Relaxed crystal structures

Hf2ReIr (Fm-3m), relaxed in r2SCAN:
{"group": "Fm-3m", "cell": {"a": 6.514}, "sites": [["Hf", "8c", 0.25, 0.25, 0.25], ["Re", "4a", 0, 0, 0], ["Ir", "4b", 0.5, 0.5, 0.5]]}

HfMnPd2 (Fm-3m), relaxed in r2SCAN:
{"group": "Fm-3m", "cell": {"a": 6.433}, "sites": [["Pd", "8c", 0.25, 0.25, 0.25], ["Hf", "4a", 0, 0, 0], ["Mn", "4b", 0.5, 0.5, 0.5]]}

HfMnPt2 (Fm-3m), relaxed in r2SCAN:
{"group": "Fm-3m", "cell": {"a": 6.451}, "sites": [["Pt", "8c", 0.25, 0.25, 0.25], ["Hf", "4a", 0, 0, 0], ["Mn", "4b", 0.5, 0.5, 0.5]]}

HfMnRh2 (Fm-3m), relaxed in PBEsol:
{"group": "Fm-3m", "cell": {"a": 6.243}, "sites": [["Rh", "8c", 0.25, 0.25, 0.25], ["Hf", "4a", 0, 0, 0], ["Mn", "4b", 0.5, 0.5, 0.5]]}
